Relaxed surfaces of TiTe5 (Cmcm)

Miller indices refer to the conventional cell with roughly a = 3.9 Å, b = 14.4 Å, c = 13.5 Å. A slab's termination, or an adsorbate's site, needn't be the most stable one. Unless it was free, the lattice is the bulk crystal's, which may come from another functional.

A (041) slab (30 Te and 6 Ti atoms), relaxed in r2SCAN+D4:
36
Lattice="3.9139 0 0 1.957 28.2117 0 0 0 29.0777" pbc="T T F"
Te 3.914 0.242 7.295
Te 1.957 25.797 7.888
Ti 3.914 27.492 9.099
Te 1.957 1.984 9.975
Te 1.957 23.408 10.658
Te 3.914 20.881 10.772
Te 1.957 15.327 10.948
Te 1.957 28.165 11.161
Te 3.914 25.659 11.252
Te 1.957 12.697 11.59
Te 1.957 18.712 12.079
Ti 3.914 14.393 12.825
Ti 1.957 21.504 12.814
Te 3.914 17.171 13.692
Te 3.914 23.264 13.943
Te 3.914 7.652 14.19
Te 1.957 10.218 14.207
Te 1.957 1.877 14.349
Te 3.914 20.671 14.729
Te 3.914 12.331 14.87
Te 1.957 14.896 14.887
Te 3.914 27.496 15.134
Te 1.957 5.377 15.386
Ti 3.914 1.045 16.264
Ti 1.957 8.156 16.253
Te 3.914 3.837 16.998
Te 3.914 9.852 17.487
Te 3.914 25.102 17.826
Te 1.957 22.595 17.917
Te 3.914 7.222 18.129
Te 1.957 1.668 18.305
Te 1.957 27.352 18.419
Te 3.914 20.564 19.103
Ti 3.914 23.268 19.979
Te 1.957 24.963 21.19
Te 1.957 22.307 21.783
